Relaxed structures from a DFT study of these cases:
- W on Ga's site with added H near the interface of amorphous SiO2 on amorphous InGaZnO4
- W on Ga's site near the interface of amorphous SiO2 on amorphous InGaZnO4

They can include metastable forms and reference structures, such as a clean host or a free molecule. Learned potentials proposed many of the starting structures, and made any amorphous part.

A periodic cell (Ga19HIn20O150Si35WZn20, charge +2), relaxed in r2SCAN:
246
Lattice="11 0 0 0 11 0 0 0 26.3236" pbc="T T T"
Si 9.348 10.096 0.095
O 7.659 9.924 0.246
O 4.711 10.214 0.231
O 6.74 1.84 0.37
Zn 0.568 5.701 0.423
O 9.787 0.549 0.506
O 1.619 7.425 0.518
Zn 8.836 2.138 0.568
O 4.674 3.686 0.572
O 2.135 2.463 0.694
Ga 6.302 0.122 0.764
O 2.048 10.365 0.802
In 5.443 5.705 0.905
O 9.67 5.907 0.876
O 10.127 9.037 1.088
O 6.728 7.367 1.302
In 8.911 7.502 1.801
Ga 0.964 8.785 1.81
Zn 2.99 3.836 1.925
O 9.039 3.227 2.145
O 1.081 4.704 2.136
In 1.839 1.008 2.182
Zn 4.442 9.453 2.486
O 6.042 10.767 2.526
O 4.233 5.398 2.648
Ga 10.679 3.615 2.809
O 2.613 8.468 2.827
O 10.887 7.486 3.078
O 0.705 10.289 3.12
O 5.988 2.778 3.173
O 3.444 10.951 3.31
O 0.464 2.063 3.401
Zn 7.85 2.448 3.399
Zn 6.527 7.385 3.43
O 3.16 2.563 3.455
O 8.154 8.508 3.535
Ga 5.427 4.417 3.748
O 6.932 5.524 3.708
Zn 0.83 5.915 3.718
Zn 3.547 6.981 3.692
Zn 7.424 10.268 3.846
In 5.032 1.143 4.013
O 5.01 8.28 4.119
O 8.548 0.82 4.22
Ga 2.194 9.857 4.172
O 10.328 4.59 4.445
In 10.62 0.546 4.616
In 9.801 8.086 4.79
O 2.306 6.175 4.984
Ga 2.554 2.167 5.154
In 8.305 4.98 5.207
O 6.224 10.861 5.316
O 1.736 0.518 5.423
O 4.737 4.601 5.452
O 7.27 3.197 5.614
O 2.683 8.987 5.7
O 10.586 9.714 5.702
O 4.264 1.849 5.922
Zn 5.113 9.278 5.873
Zn 10.86 3.552 6.084
O 8.582 6.865 6.07
In 7.893 1.241 6.335
O 10.084 1.8 6.293
O 1.843 3.493 6.312
Ga 3.118 4.931 6.292
O 0.112 6.974 6.356
H 7.122 7.397 6.521
Ga 1.946 7.514 6.507
Ga 5.632 3.513 6.732
O 6.419 7.895 7.06
O 9.521 4.72 7.241
In 2.105 10.457 7.275
O 2.884 6.284 7.499
Zn 10.127 9.876 7.549
O 8.281 10.51 7.512
O 4.37 10.092 7.556
Ga 4.567 0.933 7.653
O 6.174 1.833 7.651
O 6.603 4.912 7.706
W 10.018 6.444 7.722
O 4.008 3.87 7.893
Ga 7.551 8.971 8.086
O 1.589 8.572 8.159
O 2.818 1.225 8.274
Zn 10.391 1.64 8.278
Ga 2.373 3.005 8.442
O 9.213 8.001 8.373
O 0.389 10.977 8.44
O 8.52 2.233 8.504
Zn 5.753 6.527 8.527
Ga 7.889 3.98 8.685
O 0.546 3.187 8.859
O 0.313 6.142 8.889
In 2.387 7.003 9.442
O 4.428 7.652 9.446
Ga 6.852 1.469 9.483
O 5.083 0.701 9.728
Zn 4.829 4.068 9.812
O 8.993 5.02 9.822
O 6.897 9.158 9.755
In 4.787 9.618 9.826
O 6.629 3.31 9.992
Zn 0.939 9.692 9.98
O 3.127 3.068 10.248
Ga 10.583 3.992 10.228
O 6.344 6.172 10.478
O 3.575 5.597 10.586
O 2.845 10.119 10.761
O 10.312 10.389 10.806
In 3.161 1.144 10.923
O 7.726 0.77 10.959
O 1.382 8.026 11.042
In 8.386 9.715 11.102
O 9.799 2.64 11.268
Ga 7.973 5.858 11.255
O 0.579 4.973 11.417
Ga 4.843 6.746 11.4
Zn 2.476 4.328 11.538
Ga 10.546 0.983 11.736
O 8.969 7.34 11.694
O 1.272 1.564 11.929
In 7.765 2.698 11.927
O 4.795 8.544 12.039
In 0.096 6.98 12.275
O 5.692 2.532 12.368
O 7.596 4.684 12.615
In 2.711 9 12.731
O 3.61 1.039 13.008
O 7.612 9.498 13.005
O 4.564 5.776 13.115
Zn 0.394 4.141 13.242
O 9.893 0.13 13.329
O 2.195 7.013 13.404
Si 5.08 1.54 13.536
O 2.372 4.358 13.477
Zn 8.511 7.87 13.627
O 10.419 8.471 13.64
Ga 5.747 9.216 13.583
O 5.919 0.149 13.684
O 10.287 5.651 13.715
O 1.332 10.281 13.798
Zn 7.868 0.232 13.934
In 5.909 4.223 13.933
Si 3.107 5.769 13.934
In 1.777 1.44 14.014
O 8.211 2.141 14.022
O 10.875 2.589 14.131
Si 10.76 9.965 14.109
O 6.549 7.699 14.384
O 4.039 9.247 14.519
O 5.049 2.525 14.786
Si 9.473 2.593 14.967
Si 9.749 5.552 15.237
O 8.61 6.718 15.414
O 9.139 4.085 15.495
O 3.417 5.747 15.516
O 6.385 5.261 15.572
Si 6.94 6.731 15.636
O 10.29 10.104 15.659
O 2.101 1.979 15.9
Si 4.014 9.684 16.109
O 9.678 1.606 16.226
O 0.014 5.775 16.184
O 5.352 10.567 16.304
O 7.853 10.815 16.435
O 2.703 10.521 16.513
Si 9.458 0.066 16.663
O 4.358 3.758 17.024
Si 3.565 5.142 17.028
O 6.595 7.423 17.043
Si 2.44 1.022 17.136
O 4.157 8.439 17.107
Si 6.47 0.196 17.264
O 6.271 1.794 17.38
O 2.064 4.951 17.623
Si 0.564 5.544 17.676
Si 4.93 2.558 17.918
Si 5.215 7.503 17.9
O 3.752 1.447 17.997
O 4.431 6.104 18.007
O 1.214 0.99 18.181
O 9.892 10.791 18.177
O 0.573 7.021 18.331
O 10.563 4.567 18.492
O 6.463 10.544 18.745
Si 10.893 0.743 19.05
O 10.033 2.091 19.299
O 5.71 8.086 19.331
O 5.339 3.137 19.379
O 2.611 8.089 19.661
Si 10.323 3.6 19.767
Si 1.149 7.397 19.777
Si 5.854 9.606 19.917
O 4.331 9.977 20.344
O 0.296 0.062 20.445
O 3.121 4.076 20.399
O 0.162 8.435 20.521
Si 4.698 3.887 20.642
O 1.295 6.046 20.64
O 0.657 3.52 20.664
O 9.102 4.16 20.702
O 5.288 5.385 20.87
Si 3.338 8.836 20.909
Si 1.769 4.58 21.096
O 6.702 9.712 21.28
Si 0.618 9.764 21.338
O 2.183 9.604 21.74
O 4.074 7.68 21.801
O 4.936 3.014 21.985
Si 5.031 6.406 22.096
Si 8.812 3.951 22.277
O 7.509 3.044 22.52
O 6.493 6.947 22.491
O 1.942 4.656 22.696
O 10.819 9.87 22.716
O 6.042 0.815 22.8
Si 6.731 10.351 22.789
Si 6.077 2.41 22.947
O 8.914 8.037 22.868
O 10.148 3.346 22.953
O 8.562 5.384 23.095
O 8.314 10.616 23.072
O 4.395 5.525 23.333
Si 7.878 6.879 23.266
Si 9.426 9.501 23.389
Si 2.958 4.984 23.89
O 6.097 9.408 23.926
O 5.741 2.816 24.486
Si 10.613 3.33 24.507
O 0.779 2.233 24.742
O 3.005 3.613 24.774
O 2.419 6.25 24.771
O 7.626 6.923 24.889
O 9.685 9.473 24.974
O 10.982 4.815 25.079
O 2.888 9.017 25.082
O 3.038 0.845 25.155
O 9.182 3.078 25.277
Si 2.266 2.291 25.397
In 8.749 5.168 25.546
Si 2.821 7.505 25.713
In 6.248 8.404 25.688
Si 3.149 10.401 25.919
Si 5.955 3.149 26.046
O 6.9 4.485 26.236
O 4.388 7.241 26.201

A periodic cell (Ga19HIn20O150Si35WZn20, charge +2), relaxed in r2SCAN:
246
Lattice="11 0 0 0 11 0 0 0 26.3236" pbc="T T T"
Si 9.34 10.023 0.14
O 4.744 10.232 0.102
O 7.646 9.908 0.167
O 6.754 1.844 0.388
Zn 8.874 2.09 0.52
Zn 0.455 5.749 0.511
O 1.553 7.427 0.482
O 9.784 0.481 0.553
O 4.676 3.678 0.588
Ga 6.311 0.103 0.706
O 2.173 2.41 0.709
O 2.086 10.33 0.777
In 5.395 5.76 0.899
O 9.549 5.975 0.973
O 6.543 7.499 1.177
O 9.995 8.957 1.216
In 8.546 7.51 1.82
Zn 3.07 3.773 1.906
Ga 0.958 8.665 1.852
O 9.145 3.171 2.136
O 1.153 4.651 2.091
In 1.948 0.907 2.163
O 6.13 10.739 2.486
Zn 4.689 9.288 2.583
O 4.302 5.343 2.672
Ga 10.822 3.49 2.759
O 2.781 8.373 2.788
O 0.108 7.393 3.107
O 0.803 10.165 3.13
O 6.125 2.764 3.209
Zn 7.958 2.242 3.285
O 3.567 10.86 3.271
O 0.557 1.931 3.36
O 3.251 2.501 3.462
Ga 5.569 4.43 3.723
Zn 1.014 5.809 3.715
Zn 3.735 6.938 3.727
O 8.171 8.4 3.704
O 7.025 5.591 3.781
Zn 7.444 10.175 3.856
In 5.087 1.126 3.97
Ga 2.34 9.737 4.1
O 8.638 0.696 4.216
O 5.178 8.19 4.233
O 10.566 4.433 4.428
In 10.723 0.443 4.62
In 9.98 8.02 4.715
Zn 6.828 7.297 4.801
In 8.53 4.717 4.941
O 2.452 6.122 5.017
Ga 2.627 2.139 5.166
O 6.236 10.847 5.287
O 1.829 0.491 5.417
O 4.871 4.572 5.441
O 7.356 3.114 5.714
O 2.804 8.962 5.679
O 10.733 9.613 5.719
O 4.347 1.85 5.946
O 8.738 6.639 5.865
Zn 5.07 9.312 5.925
Zn 10.966 3.423 6.121
In 7.946 1.12 6.334
O 10.163 1.692 6.302
O 1.944 3.486 6.346
Ga 3.264 4.898 6.311
O 0.238 6.834 6.281
Ga 2.078 7.464 6.466
Ga 5.636 3.31 6.639
O 6.268 7.832 6.888
H 7.062 5.501 7.046
O 9.525 4.593 7.241
In 2.108 10.407 7.255
O 8.3 10.295 7.365
O 3.242 6.359 7.48
Zn 10.139 9.752 7.54
W 10.064 6.331 7.586
O 4.321 10.089 7.621
Ga 4.549 0.911 7.741
O 6.21 1.714 7.671
O 6.649 4.915 7.703
O 4.111 3.849 7.891
Ga 7.462 8.779 7.922
O 1.576 8.467 8.039
Zn 5.178 6.782 8.149
O 9.167 7.803 8.236
O 2.787 1.227 8.275
Zn 10.452 1.557 8.304
O 0.4 10.864 8.443
O 8.567 2.111 8.492
Ga 2.423 3.019 8.465
Ga 7.998 3.879 8.641
O 0.355 6.05 8.773
O 0.567 3.147 8.88
Ga 6.849 1.443 9.496
In 2.27 7.036 9.457
O 4.289 7.749 9.564
O 6.893 9.135 9.628
O 5.051 0.73 9.773
Zn 4.909 4.212 9.843
O 8.985 4.998 9.795
O 6.679 3.298 9.913
In 4.808 9.664 9.919
Zn 0.919 9.79 10.072
O 3.187 3.112 10.249
Ga 10.577 3.985 10.225
O 6.168 6.026 10.419
O 3.442 5.658 10.572
O 2.806 10.162 10.822
O 10.245 10.449 10.796
O 7.68 0.758 10.989
In 3.14 1.194 10.958
O 1.268 8.078 11.023
In 8.339 9.686 11.025
Ga 7.855 5.858 11.151
O 9.755 2.658 11.259
O 0.542 4.998 11.405
Ga 4.761 6.785 11.352
Zn 2.445 4.336 11.532
O 8.866 7.336 11.631
Ga 10.496 1.017 11.754
O 1.232 1.595 11.93
In 7.726 2.734 11.91
O 4.782 8.584 12.045
In 0.012 6.995 12.249
O 5.649 2.56 12.326
O 7.553 4.724 12.576
In 2.678 9.026 12.756
O 7.56 9.515 12.938
O 3.573 1.091 13.039
O 4.511 5.819 13.089
Zn 0.366 4.178 13.249
O 9.859 0.162 13.34
O 2.145 7.046 13.387
Si 5.057 1.592 13.528
O 2.333 4.39 13.471
Zn 8.435 7.878 13.58
O 10.339 8.498 13.591
Ga 5.717 9.26 13.588
O 5.888 0.193 13.672
O 10.251 5.679 13.716
Zn 7.843 0.265 13.823
O 1.279 10.294 13.801
In 5.88 4.292 13.902
Si 3.065 5.805 13.922
In 1.727 1.457 14.029
O 8.179 2.175 13.995
O 10.84 2.616 14.12
Si 10.706 9.973 14.103
O 6.527 7.76 14.405
O 4.005 9.278 14.522
O 5.053 2.592 14.765
Si 9.435 2.612 14.955
Si 9.713 5.578 15.241
O 8.579 6.745 15.412
O 9.107 4.106 15.489
O 3.384 5.78 15.504
O 6.343 5.312 15.557
Si 6.914 6.774 15.647
O 10.239 10.093 15.651
O 2.067 2.012 15.908
Si 3.985 9.722 16.112
O 9.643 1.609 16.2
O 10.976 5.803 16.192
O 5.317 10.612 16.287
O 2.671 10.556 16.514
O 7.819 10.821 16.453
Si 9.419 0.071 16.653
O 4.345 3.795 17.023
Si 3.541 5.173 17.017
Si 2.414 1.056 17.144
O 6.571 7.452 17.06
O 4.138 8.483 17.115
Si 6.438 0.226 17.257
O 6.251 1.826 17.362
O 2.04 4.965 17.607
Si 0.54 5.557 17.678
Si 4.916 2.591 17.913
Si 5.187 7.539 17.911
O 3.733 1.484 17.992
O 4.394 6.144 17.999
O 1.197 1.016 18.198
O 9.88 10.799 18.159
O 0.563 7.026 18.353
O 10.543 4.568 18.485
O 6.405 10.58 18.739
Si 10.868 0.744 19.049
O 10.001 2.089 19.299
O 5.683 8.12 19.343
O 5.342 3.153 19.376
O 2.599 8.12 19.678
Si 10.302 3.599 19.759
Si 1.153 7.394 19.798
Si 5.839 9.64 19.928
O 0.26 0.04 20.435
O 3.108 4.013 20.397
O 4.327 10.001 20.399
O 0.639 3.511 20.649
Si 4.691 3.883 20.646
O 1.335 6.03 20.636
O 0.154 8.406 20.563
O 9.096 4.167 20.704
O 5.229 5.401 20.862
Si 3.32 8.858 20.938
Si 1.766 4.55 21.088
O 6.741 9.776 21.256
Si 0.588 9.76 21.353
O 4.048 7.693 21.821
O 2.155 9.624 21.759
O 4.962 3.029 21.995
Si 5.002 6.415 22.099
Si 8.818 3.965 22.282
O 7.535 3.032 22.526
O 6.48 6.94 22.461
O 1.934 4.605 22.689
O 10.781 9.887 22.724
O 6.051 0.831 22.837
Si 6.721 10.359 22.789
O 8.903 8.033 22.892
Si 6.097 2.427 22.967
O 10.164 3.392 22.97
O 8.546 5.39 23.088
O 8.283 10.583 23.193
O 4.37 5.535 23.34
Si 7.855 6.874 23.259
Si 9.425 9.479 23.45
O 6.002 9.376 23.833
Si 2.927 4.99 23.885
O 5.773 2.86 24.505
Si 10.585 3.378 24.535
O 2.328 6.272 24.698
O 0.749 2.288 24.796
O 2.987 3.637 24.802
O 7.573 6.916 24.872
O 2.852 9.016 25.036
O 9.758 9.412 25.026
O 3.001 0.845 25.111
O 10.906 4.865 25.144
O 9.142 3.102 25.275
Si 2.259 2.295 25.405
In 8.717 5.208 25.589
In 6.139 8.421 25.602
Si 2.747 7.504 25.66
Si 3.153 10.396 25.871
Si 5.971 3.164 26.074
O 4.297 7.2 26.134
O 6.891 4.51 26.312

A periodic cell (Ga19HIn20O150Si35WZn20, charge +4), relaxed in r2SCAN:
246
Lattice="11 0 0 0 11 0 0 0 26.3236" pbc="T T T"
O 6.876 4.522 -0.002
O 7.63 9.908 0.212
Si 9.325 10.075 0.155
O 4.688 10.231 0.193
O 6.722 1.861 0.401
Zn 8.843 2.127 0.499
Zn 0.42 5.8 0.502
O 1.553 7.444 0.472
O 9.738 0.52 0.642
O 4.654 3.705 0.592
Ga 6.288 0.117 0.708
O 2.147 2.455 0.725
O 2.015 10.344 0.806
In 5.363 5.768 0.862
O 9.505 6.017 0.969
O 6.478 7.525 1.184
O 9.993 8.993 1.215
In 8.484 7.58 1.725
Ga 0.983 8.738 1.78
Zn 3.057 3.806 1.908
O 9.087 3.233 2.118
O 1.113 4.694 2.107
In 1.9 0.97 2.17
Zn 4.647 9.366 2.53
O 6.1 10.799 2.504
Ga 10.751 3.572 2.743
O 4.321 5.388 2.681
O 2.802 8.436 2.768
O 0.164 7.43 3.041
Zn 7.899 2.284 3.227
O 6.078 2.814 3.207
O 0.745 10.173 3.175
O 0.498 2.008 3.339
O 3.522 10.934 3.273
O 3.202 2.554 3.469
Zn 1.036 5.858 3.702
Zn 3.745 6.994 3.712
O 8.156 8.449 3.654
Ga 5.541 4.468 3.771
Zn 7.425 10.23 3.841
O 6.992 5.642 3.907
In 5.06 1.175 3.995
Ga 2.324 9.78 4.082
O 8.597 0.776 4.202
O 5.156 8.278 4.249
O 10.448 4.51 4.417
In 10.06 8.26 4.507
In 10.682 0.563 4.617
Zn 6.8 7.389 4.817
O 2.47 6.16 4.98
In 8.453 4.774 5.068
Ga 2.61 2.163 5.174
O 6.254 10.896 5.302
O 1.75 0.545 5.422
O 4.822 4.569 5.473
O 7.314 3.161 5.667
O 2.727 9.03 5.681
O 10.499 9.778 5.731
O 8.854 6.789 5.778
O 4.294 1.831 5.931
Zn 5.079 9.343 5.947
Zn 10.957 3.502 6.059
O 0.273 7.087 6.132
In 7.896 1.214 6.314
O 10.11 1.812 6.29
O 1.899 3.519 6.309
Ga 3.216 4.921 6.31
Ga 2.09 7.523 6.481
Ga 5.712 3.522 6.774
O 6.374 7.91 6.874
O 9.532 4.769 7.161
W 10.003 6.539 7.31
In 2.082 10.475 7.26
O 3.007 6.306 7.494
O 8.236 10.507 7.518
Zn 10.076 9.943 7.582
O 4.313 10.13 7.581
Ga 4.544 0.961 7.685
O 6.182 1.814 7.66
O 6.651 4.92 7.739
O 4.043 3.868 7.911
Ga 7.45 8.933 7.922
O 1.585 8.561 8.104
O 9.209 7.926 8.179
O 2.779 1.251 8.265
Zn 10.399 1.685 8.289
O 0.376 0.003 8.448
Zn 5.787 6.6 8.425
O 8.541 2.243 8.48
Ga 2.422 3.025 8.499
O 0.381 5.983 8.545
H 0.524 4.988 8.558
Ga 7.897 3.973 8.748
O 0.563 3.358 8.853
In 2.432 7.04 9.416
O 4.461 7.663 9.427
Ga 6.842 1.446 9.468
O 5.05 0.694 9.722
O 6.918 9.089 9.652
Zn 4.867 4.109 9.864
O 9.009 4.911 9.921
In 4.817 9.613 9.858
O 6.624 3.267 9.998
Zn 0.931 9.684 10.001
O 3.148 3.062 10.28
Ga 10.533 3.882 10.392
O 6.33 6.105 10.442
O 3.568 5.61 10.567
O 2.835 10.089 10.77
O 10.275 10.316 10.792
O 7.669 0.697 10.918
In 3.168 1.127 10.961
O 1.325 7.968 10.954
In 8.337 9.656 11.086
O 9.743 2.478 11.242
Ga 7.949 5.802 11.275
O 0.583 4.941 11.434
Ga 4.864 6.74 11.386
Zn 2.488 4.35 11.55
O 8.931 7.306 11.679
Ga 10.541 0.88 11.771
O 1.259 1.496 11.904
In 7.718 2.604 11.956
O 4.819 8.547 12.012
O 5.638 2.489 12.346
In 0.075 6.962 12.255
O 7.574 4.611 12.615
In 2.737 9.012 12.76
O 3.586 0.986 13.036
O 7.616 9.48 13.009
O 4.596 5.786 13.094
O 9.883 0.081 13.353
Zn 0.491 4.204 13.397
O 2.221 7.024 13.351
Si 5.062 1.508 13.541
O 2.425 4.384 13.484
Zn 8.499 7.843 13.631
O 10.412 8.429 13.627
Ga 5.755 9.199 13.592
O 5.919 0.128 13.664
O 10.281 5.649 13.716
O 1.315 10.242 13.796
Si 3.15 5.807 13.93
In 1.742 1.391 14.029
O 8.204 2.099 14.023
In 5.909 4.2 13.962
Zn 7.851 0.177 14.063
O 10.863 2.578 14.057
Si 10.748 9.912 14.127
O 6.54 7.672 14.37
O 4.046 9.229 14.518
O 5.05 2.501 14.784
Si 9.482 2.575 14.939
Si 9.739 5.549 15.246
O 8.596 6.708 15.411
O 9.151 4.066 15.471
O 3.442 5.798 15.509
O 6.382 5.252 15.586
Si 6.926 6.726 15.646
O 10.273 10.046 15.671
O 2.06 2.007 15.889
Si 4.015 9.704 16.109
O 9.731 1.578 16.179
O 0.007 5.787 16.181
O 5.358 10.587 16.269
O 7.849 10.852 16.381
O 2.704 10.562 16.463
Si 9.465 0.055 16.656
O 4.359 3.788 17.007
Si 3.568 5.175 17.028
O 6.58 7.446 17.033
Si 2.422 1.048 17.127
O 4.155 8.482 17.13
Si 6.463 0.222 17.245
O 6.261 1.817 17.364
O 2.063 4.978 17.599
Si 0.561 5.566 17.68
Si 4.923 2.587 17.911
Si 5.213 7.535 17.915
O 3.737 1.48 17.975
O 4.428 6.135 18.01
O 1.196 0.977 18.167
O 9.864 10.798 18.175
O 0.572 7.038 18.344
O 10.558 4.58 18.479
O 6.465 10.557 18.716
Si 10.873 0.75 19.047
O 10.015 2.104 19.276
O 5.725 8.114 19.34
O 5.338 3.161 19.372
O 2.604 8.12 19.672
Si 10.311 3.611 19.752
Si 1.15 7.41 19.795
Si 5.866 9.639 19.915
O 0.265 0.068 20.442
O 3.116 4.068 20.381
O 4.345 10.003 20.354
O 0.647 3.515 20.642
Si 4.695 3.912 20.636
O 1.31 6.048 20.642
O 0.16 8.434 20.556
O 9.105 4.183 20.7
O 5.258 5.42 20.868
Si 3.33 8.876 20.916
Si 1.763 4.569 21.077
Si 0.601 9.783 21.349
O 6.739 9.787 21.264
O 2.173 9.65 21.742
O 4.058 7.718 21.815
O 4.948 3.063 21.994
Si 5.007 6.439 22.095
Si 8.818 3.998 22.276
O 7.526 3.083 22.539
O 6.474 6.981 22.493
O 1.932 4.603 22.682
O 10.798 9.908 22.728
O 6.053 0.87 22.817
Si 6.72 10.399 22.782
O 8.908 8.07 22.931
Si 6.088 2.463 22.955
O 10.163 3.426 22.971
O 8.551 5.423 23.103
O 8.283 10.62 23.189
O 4.365 5.561 23.341
Si 7.858 6.908 23.269
Si 9.434 9.529 23.449
Si 2.922 5.005 23.867
O 5.985 9.456 23.862
O 5.756 2.874 24.506
Si 10.575 3.399 24.532
O 2.305 6.287 24.679
O 0.732 2.306 24.814
O 2.975 3.663 24.814
O 7.566 6.945 24.892
O 9.759 9.508 25.037
O 2.826 9.046 25.054
O 2.983 0.867 25.168
O 10.885 4.88 25.169
O 9.123 3.12 25.262
Si 2.242 2.329 25.415
In 8.697 5.22 25.568
Si 2.731 7.515 25.631
In 6.11 8.427 25.572
Si 3.113 10.412 25.903
Si 5.947 3.18 26.069
O 4.283 7.214 26.104

A periodic cell (Ga19HIn20O150Si35WZn20, charge +4), relaxed in r2SCAN:
246
Lattice="11 0 0 0 11 0 0 0 26.3236" pbc="T T T"
O 6.908 4.513 0.002
O 7.637 9.926 0.204
Si 9.327 10.093 0.156
O 4.697 10.225 0.237
O 6.742 1.862 0.407
Zn 0.447 5.759 0.46
O 1.551 7.434 0.524
Zn 8.88 2.173 0.629
O 4.679 3.714 0.584
Ga 6.309 0.129 0.735
O 9.743 0.531 0.658
O 2.155 2.436 0.731
O 2.022 10.342 0.82
In 5.419 5.773 0.868
O 9.55 5.992 0.969
O 6.575 7.499 1.195
O 10 9.002 1.21
In 8.576 7.544 1.811
Ga 0.936 8.775 1.798
Zn 3.118 3.764 1.889
O 1.136 4.665 2.115
In 1.898 0.972 2.201
O 9.152 3.189 2.288
Zn 4.628 9.36 2.497
O 6.133 10.766 2.521
O 4.366 5.381 2.678
O 2.751 8.379 2.805
Ga 10.796 3.604 2.937
O 0.079 7.476 3.111
O 0.789 10.235 3.143
O 6.112 2.776 3.185
O 3.543 10.887 3.274
Zn 7.945 2.272 3.427
O 3.248 2.503 3.439
Zn 1.268 6.043 3.428
O 0.586 2.04 3.536
Ga 5.583 4.431 3.745
Zn 3.83 6.992 3.727
O 8.176 8.356 3.756
Zn 7.42 10.144 3.869
In 5.085 1.138 3.98
O 7.026 5.598 3.991
Ga 2.326 9.759 4.111
O 8.637 0.648 4.244
O 5.197 8.278 4.211
In 10.707 0.426 4.649
O 10.445 4.523 4.601
In 9.974 7.996 4.76
O 2.478 6.136 4.939
Zn 6.77 7.335 4.874
Ga 2.588 2.12 5.127
In 8.414 4.762 5.271
O 6.239 10.848 5.319
O 1.814 0.459 5.425
O 4.808 4.503 5.419
O 7.338 3.006 5.619
H 0.161 5.833 5.645
O 2.818 8.941 5.662
O 10.799 9.552 5.733
O 4.305 1.825 5.919
Zn 5.045 9.314 5.949
O 8.868 6.709 6.077
Zn 10.936 3.333 6.153
O 10.131 1.62 6.349
O 1.903 3.464 6.303
Ga 3.23 4.866 6.295
O 0.283 6.561 6.313
In 7.915 1.067 6.361
Ga 2.086 7.425 6.422
Ga 5.666 3.382 6.681
O 6.302 7.86 6.889
O 9.51 4.508 7.228
O 8.383 10.233 7.301
In 2.094 10.373 7.252
O 3.161 6.301 7.444
O 6.633 4.827 7.592
Zn 10.207 9.674 7.559
O 4.297 10.104 7.614
Ga 4.505 0.938 7.684
O 6.174 1.724 7.669
W 9.901 6.227 7.83
O 4.037 3.797 7.873
O 1.502 8.429 7.945
Ga 7.468 8.809 7.938
O 2.744 1.201 8.246
Zn 5.602 6.546 8.286
Zn 10.373 1.492 8.361
Ga 2.365 2.981 8.429
O 9.132 7.788 8.403
O 8.505 2.113 8.499
O 0.399 10.838 8.469
Ga 7.865 3.873 8.613
O 0.515 3.126 8.818
O 0.373 6.074 8.778
In 2.367 7.045 9.361
O 4.389 7.707 9.436
Ga 6.776 1.454 9.514
O 9.02 5.111 9.588
O 6.903 9.26 9.612
O 4.998 0.733 9.762
Zn 4.821 4.103 9.789
O 6.624 3.317 9.948
In 4.79 9.647 9.868
Zn 0.883 9.787 10.123
O 3.096 3.089 10.219
Ga 10.59 3.963 10.196
O 6.291 6.172 10.303
O 3.538 5.62 10.498
O 2.799 10.141 10.802
O 10.221 10.512 10.79
In 3.114 1.179 10.947
O 1.291 8.035 10.914
O 7.636 0.789 10.985
Ga 7.907 5.922 11.134
In 8.322 9.757 11.073
O 9.716 2.675 11.193
Ga 4.819 6.79 11.287
O 0.533 5.001 11.357
Zn 2.452 4.379 11.491
O 8.917 7.377 11.604
Ga 10.483 1.062 11.793
O 1.224 1.61 11.91
In 7.705 2.721 11.933
O 4.811 8.591 11.983
In 0.066 7.022 12.226
O 5.621 2.592 12.321
O 7.562 4.745 12.491
In 2.727 9.068 12.762
O 3.566 1.076 13.014
O 4.547 5.836 13.023
O 7.599 9.54 12.989
O 9.844 0.179 13.347
Zn 0.403 4.224 13.26
O 2.186 7.081 13.322
O 2.358 4.436 13.418
Si 5.046 1.59 13.511
O 5.895 0.203 13.626
Zn 8.478 7.89 13.581
O 10.379 8.523 13.554
Ga 5.745 9.257 13.557
O 10.289 5.723 13.696
O 1.289 10.323 13.76
In 5.869 4.288 13.893
Si 3.107 5.842 13.875
Zn 7.822 0.262 14.023
In 1.734 1.474 14.024
O 8.172 2.195 13.996
O 10.827 2.629 14.029
Si 10.72 9.995 14.088
O 6.521 7.718 14.325
O 4.041 9.289 14.493
O 5.035 2.583 14.752
Si 9.454 2.643 14.925
Si 9.739 5.618 15.225
O 9.144 4.138 15.447
O 8.589 6.777 15.37
O 6.393 5.298 15.524
O 3.43 5.803 15.451
Si 6.918 6.779 15.602
O 10.26 10.106 15.639
O 2.034 2.073 15.891
Si 4.007 9.763 16.087
O 9.698 1.637 16.157
O 10.983 5.849 16.188
O 5.353 10.636 16.251
O 2.696 10.625 16.426
O 7.838 10.895 16.369
Si 9.451 0.108 16.632
O 4.367 3.83 16.992
Si 3.557 5.205 16.984
O 6.557 7.489 16.989
Si 2.412 1.1 17.114
O 4.135 8.538 17.105
Si 6.457 0.261 17.238
O 6.256 1.856 17.356
O 2.054 5.001 17.557
Si 0.556 5.593 17.675
Si 4.919 2.628 17.902
Si 5.194 7.58 17.879
O 3.73 1.524 17.958
O 4.404 6.183 17.958
O 9.862 10.84 18.147
O 1.196 1.009 18.162
O 0.583 7.055 18.354
O 10.57 4.599 18.488
O 6.45 10.592 18.709
Si 10.872 0.773 19.038
O 10.02 2.127 19.28
O 5.714 8.145 19.306
O 5.328 3.192 19.368
O 2.612 8.13 19.684
Si 10.316 3.631 19.763
Si 1.158 7.422 19.806
Si 5.858 9.662 19.904
O 0.263 0.073 20.424
O 3.104 4.066 20.398
O 4.339 10.023 20.354
Si 4.685 3.923 20.643
O 0.163 8.444 20.563
O 0.639 3.536 20.672
O 9.107 4.193 20.714
O 1.316 6.062 20.655
O 5.235 5.436 20.875
Si 3.333 8.893 20.926
Si 1.762 4.585 21.101
Si 0.6 9.798 21.347
O 6.728 9.789 21.259
O 2.171 9.668 21.745
O 4.069 7.742 21.828
O 4.947 3.067 21.996
Si 5.006 6.453 22.107
Si 8.816 3.987 22.286
O 7.519 3.077 22.534
O 6.486 6.974 22.486
O 1.936 4.635 22.706
O 10.793 9.928 22.723
O 6.041 0.863 22.82
Si 6.712 10.393 22.784
O 8.919 8.069 22.938
Si 6.084 2.457 22.957
O 10.138 3.382 22.998
O 8.561 5.416 23.113
O 8.276 10.618 23.179
Si 7.868 6.905 23.268
O 4.369 5.578 23.359
Si 9.434 9.537 23.449
Si 2.937 4.998 23.896
O 5.994 9.443 23.873
O 5.766 2.874 24.508
Si 10.575 3.366 24.554
O 0.743 2.282 24.82
O 2.989 3.634 24.811
O 2.341 6.252 24.768
O 7.576 6.937 24.889
O 9.762 9.528 25.036
O 10.904 4.867 25.137
O 2.838 9.025 25.09
O 3.002 0.847 25.175
O 9.151 3.107 25.339
Si 2.252 2.304 25.419
In 8.72 5.223 25.564
In 6.167 8.436 25.603
Si 2.752 7.507 25.698
Si 3.125 10.399 25.927
Si 5.975 3.174 26.07
O 4.309 7.239 26.18
